Relaxed structures: I4/mmm Ba4As2O(001) on Fdd2 Sr3P4(110)

5 cells of Ba4As2O(001) on 2 of Sr3P4(110), with [120] along [1-10]; the film is strained by +1.7% and −2.2% in the plane and +0.3% along its normal. The learned potential PET-MAD placed the film on the substrate, for up to three pairs of terminations. DFT then relaxed up to 6 Å on each side of the interface, with the rest of the substrate held and the rest of the film rigid, and the same atoms of each slab alone.

The interface (30 As, 60 Ba, 15 O, 64 P and 48 Sr atoms), relaxed in r2SCAN+rVV10:
217
Lattice="0 11.2349 0 -11.6741 0 0 0 0 60.48" pbc="T T F"
P -10.456 2.711 6.889
P -4.619 2.711 6.889
Sr -11.626 0.093 7.666
Sr -5.789 0.093 7.666
Sr -10.251 5.525 7.701
Sr -4.414 5.525 7.701
P -10.193 8.572 8.44
P -4.356 8.572 8.44
P -8.842 10.353 8.474
P -3.005 10.353 8.474
P -6 3.039 8.56
P -0.162 3.039 8.56
Sr -8.827 2.288 9.389
Sr -2.99 2.288 9.389
Sr -7.313 8.088 9.647
Sr -1.476 8.088 9.647
P -8.745 5.511 10.252
P -2.908 5.511 10.252
P -10.227 7.202 10.293
P -4.39 7.202 10.293
P -5.862 1.627 10.398
P -0.025 1.627 10.398
Sr -11.662 4.585 11.287
Sr -5.825 4.585 11.287
Sr -10.193 10.211 11.3
Sr -4.356 10.211 11.3
P -10.243 1.933 12.074
P -4.406 1.933 12.074
P -7.352 9.467 12.354
P -1.515 9.467 12.354
Sr -7.288 1.211 13.067
Sr -1.451 1.211 13.067
Sr -8.748 6.787 13.118
Sr -2.911 6.787 13.118
P -8.765 9.78 14.046
P -2.928 9.78 14.046
P -7.306 4.193 14.071
P -1.469 4.193 14.071
P -5.892 5.913 14.051
P -0.055 5.913 14.051
Sr -10.237 3.446 14.948
Sr -4.4 3.446 14.948
Sr -5.859 9.064 14.948
Sr -0.022 9.064 14.948
P -5.892 0.98 15.844
P -0.055 0.98 15.844
P -7.306 2.7 15.824
P -1.469 2.7 15.824
P -8.765 8.348 15.849
P -2.928 8.348 15.849
Sr -8.748 0.106 16.778
Sr -2.911 0.106 16.778
Sr -7.288 5.682 16.828
Sr -1.451 5.682 16.828
P -7.352 8.661 17.541
P -1.515 8.661 17.541
P -10.27 4.935 17.866
P -4.433 4.935 17.866
Sr -11.666 2.255 18.629
Sr -5.829 2.255 18.629
Sr -10.207 7.914 18.579
Sr -4.37 7.914 18.579
P -8.811 1.381 19.563
P -2.974 1.381 19.563
P -5.847 5.248 19.558
P -0.009 5.248 19.558
P -10.224 10.896 19.582
P -4.387 10.896 19.582
Sr -8.777 4.532 20.459
Sr -2.94 4.532 20.459
Sr -7.318 10.149 20.459
Sr -1.481 10.149 20.459
P -10.224 9.403 21.336
P -4.387 9.403 21.336
P -5.847 3.816 21.361
P -0.009 3.816 21.361
P -8.811 7.682 21.356
P -2.974 7.682 21.356
Sr -10.207 1.15 22.339
Sr -4.37 1.15 22.339
Sr -11.666 6.809 22.289
Sr -5.829 6.809 22.289
P -10.254 4.144 23.047
P -4.4 4.128 23.032
P -7.301 0.361 23.259
P -1.518 0.404 23.35
Sr -7.287 3.297 24.045
Sr -1.374 3.366 24.129
Sr -2.869 8.96 24.153
Sr -8.716 8.992 24.299
P -8.762 0.756 24.908
P -3.017 0.822 24.982
P -11.654 8.027 25.079
P -7.241 6.247 25.152
P -5.775 7.941 25.196
P -1.423 6.339 25.26
Sr -4.312 5.39 25.751
Sr -11.652 0.055 25.883
Sr -10.164 5.461 25.886
Sr -6.004 11.148 25.909
P -3.132 10.618 26.723
P -7.261 4.768 26.918
P -5.857 3.028 26.97
P -0.067 3.129 27.05
P -1.341 5.028 27.117
Sr -8.651 1.962 27.637
P -9.255 9.435 27.592
Sr -2.917 2.307 27.767
Sr -6.771 7.611 27.956
Sr -0.509 8.287 28.007
P -1.708 10.87 28.336
P -7.536 10.454 28.608
Ba -4.31 10.365 30.041
Ba -6.31 3.924 30.111
Ba -11.561 1.368 30.162
Ba -1.758 5.548 30.365
Ba -9.21 8.226 30.517
As -7.969 0.373 30.653
As -5.396 7.042 30.825
As -3.142 2.582 30.963
As -10.143 4.851 30.968
As -0.664 9.078 31.115
O -4.31 10.391 32.834
O -11.321 1.365 32.914
Ba -8.948 2.511 32.866
O -6.595 3.63 32.908
Ba -1.97 0.205 33.125
O -1.944 5.816 33.145
Ba -3.083 8.117 33.094
Ba -5.413 1.42 33.202
Ba -7.802 5.853 33.22
Ba -6.58 9.235 33.166
Ba -4.285 4.791 33.292
O -8.93 8.17 33.291
Ba -0.738 3.579 33.395
Ba -11.277 6.936 33.374
Ba -10.181 10.391 33.407
As -7.779 0.253 35.628
As -3.109 2.5 35.628
As -10.113 4.747 35.628
As -5.444 6.994 35.628
As -0.774 9.241 35.628
Ba -11.281 1.376 36.308
Ba -6.611 3.623 36.308
Ba -1.942 5.87 36.308
Ba -8.946 8.117 36.308
Ba -4.276 10.364 36.308
Ba -7.779 0.253 38.898
Ba -3.109 2.5 38.898
Ba -10.113 4.747 38.898
Ba -5.444 6.994 38.898
Ba -0.774 9.241 38.898
As -11.281 1.376 39.579
As -6.611 3.623 39.579
As -1.942 5.87 39.579
As -8.946 8.117 39.579
As -4.276 10.364 39.579
O -7.779 0.253 41.927
Ba -1.942 0.253 41.927
Ba -5.444 1.376 41.927
Ba -8.946 2.5 41.927
O -3.109 2.5 41.927
Ba -0.774 3.623 41.927
O -10.113 4.747 41.927
Ba -4.276 4.747 41.927
Ba -7.779 5.87 41.927
Ba -11.281 6.994 41.927
O -5.444 6.994 41.927
Ba -3.109 8.117 41.927
Ba -6.611 9.241 41.927
O -0.774 9.241 41.927
Ba -10.113 10.364 41.927
As -11.281 1.376 44.276
As -6.611 3.623 44.276
As -1.942 5.87 44.276
As -8.946 8.117 44.276
As -4.276 10.364 44.276
Ba -7.779 0.253 44.956
Ba -3.109 2.5 44.956
Ba -10.113 4.747 44.956
Ba -5.444 6.994 44.956
Ba -0.774 9.241 44.956
Ba -11.281 1.376 47.546
Ba -6.611 3.623 47.546
Ba -1.942 5.87 47.546
Ba -8.946 8.117 47.546
Ba -4.276 10.364 47.546
As -7.779 0.253 48.227
As -3.109 2.5 48.227
As -10.113 4.747 48.227
As -5.444 6.994 48.227
As -0.774 9.241 48.227
Ba -1.933 0.253 50.744
Ba -5.439 1.379 50.697
Ba -8.937 2.5 50.744
Ba -0.769 3.626 50.697
Ba -4.267 4.747 50.744
Ba -7.774 5.873 50.697
Ba -11.272 6.994 50.744
Ba -3.104 8.12 50.697
Ba -6.602 9.241 50.744
Ba -10.108 10.367 50.697
O -11.273 1.376 51.139
O -6.603 3.623 51.139
O -1.933 5.87 51.139
O -8.938 8.117 51.139
O -4.268 10.364 51.139
As -7.763 0.247 52.971
As -3.094 2.494 52.971
As -10.098 4.741 52.971
As -5.429 6.988 52.971
As -0.759 9.235 52.971
Ba -11.285 1.384 53.703
Ba -6.616 3.631 53.703
Ba -1.946 5.878 53.703
Ba -8.95 8.125 53.703
Ba -4.281 10.372 53.703

The strained slab of I4/mmm Ba4As2O(001) alone (30 As, 60 Ba and 15 O atoms), relaxed in r2SCAN+rVV10:
105
Lattice="0 11.2349 0 -11.6741 0 0 0 0 38.4" pbc="T T F"
Ba -11.141 1.411 7.481
Ba -6.469 3.66 7.477
Ba -1.797 5.907 7.479
Ba -8.818 8.149 7.474
Ba -4.102 10.406 7.476
As -7.629 0.286 8.16
As -2.949 2.525 8.161
As -9.96 4.78 8.161
As -5.282 7.019 8.159
As -0.622 9.272 8.159
O -11.13 1.408 10.035
O -6.46 3.656 10.029
O -1.789 5.903 10.032
O -8.797 8.148 10.024
O -4.12 10.398 10.029
Ba -1.789 0.286 10.395
Ba -5.3 1.404 10.444
Ba -8.795 2.531 10.381
Ba -0.62 3.658 10.447
Ba -4.123 4.773 10.379
Ba -7.627 5.904 10.446
Ba -11.132 7.027 10.387
Ba -2.963 8.147 10.449
Ba -6.457 9.268 10.36
Ba -9.958 10.397 10.446
As -7.626 0.285 12.903
As -2.956 2.532 12.903
As -9.961 4.779 12.903
As -5.291 7.026 12.903
As -0.622 9.273 12.903
Ba -11.128 1.409 13.583
Ba -6.459 3.656 13.583
Ba -1.789 5.903 13.583
Ba -8.793 8.15 13.583
Ba -4.124 10.397 13.583
Ba -7.626 0.285 16.173
Ba -2.956 2.532 16.173
Ba -9.961 4.779 16.173
Ba -5.291 7.026 16.173
Ba -0.622 9.273 16.173
As -11.128 1.409 16.854
As -6.459 3.656 16.854
As -1.789 5.903 16.854
As -8.793 8.15 16.854
As -4.124 10.397 16.854
O -7.626 0.285 19.202
Ba -1.789 0.285 19.202
Ba -5.291 1.409 19.202
Ba -8.793 2.532 19.202
O -2.956 2.532 19.202
Ba -0.622 3.656 19.202
O -9.961 4.779 19.202
Ba -4.124 4.779 19.202
Ba -7.626 5.903 19.202
Ba -11.128 7.026 19.202
O -5.291 7.026 19.202
Ba -2.956 8.15 19.202
Ba -6.459 9.273 19.202
O -0.622 9.273 19.202
Ba -9.961 10.397 19.202
As -11.128 1.409 21.551
As -6.459 3.656 21.551
As -1.789 5.903 21.551
As -8.793 8.15 21.551
As -4.124 10.397 21.551
Ba -7.626 0.285 22.231
Ba -2.956 2.532 22.231
Ba -9.961 4.779 22.231
Ba -5.291 7.026 22.231
Ba -0.622 9.273 22.231
Ba -11.128 1.409 24.821
Ba -6.459 3.656 24.821
Ba -1.789 5.903 24.821
Ba -8.793 8.15 24.821
Ba -4.124 10.397 24.821
As -7.626 0.285 25.502
As -2.956 2.532 25.502
As -9.961 4.779 25.502
As -5.291 7.026 25.502
As -0.622 9.273 25.502
Ba -1.78 0.286 28.019
Ba -5.286 1.412 27.972
Ba -8.784 2.533 28.019
Ba -0.617 3.659 27.972
Ba -4.115 4.78 28.019
Ba -7.621 5.906 27.972
Ba -11.119 7.027 28.019
Ba -2.951 8.153 27.972
Ba -6.45 9.274 28.019
Ba -9.956 10.4 27.972
O -11.12 1.409 28.414
O -6.45 3.656 28.414
O -1.781 5.903 28.414
O -8.785 8.15 28.414
O -4.115 10.397 28.414
As -7.611 0.279 30.246
As -2.941 2.526 30.246
As -9.946 4.773 30.246
As -5.276 7.02 30.246
As -0.606 9.267 30.246
Ba -11.133 1.417 30.978
Ba -6.463 3.664 30.978
Ba -1.794 5.911 30.978
Ba -8.798 8.158 30.978
Ba -4.128 10.405 30.978
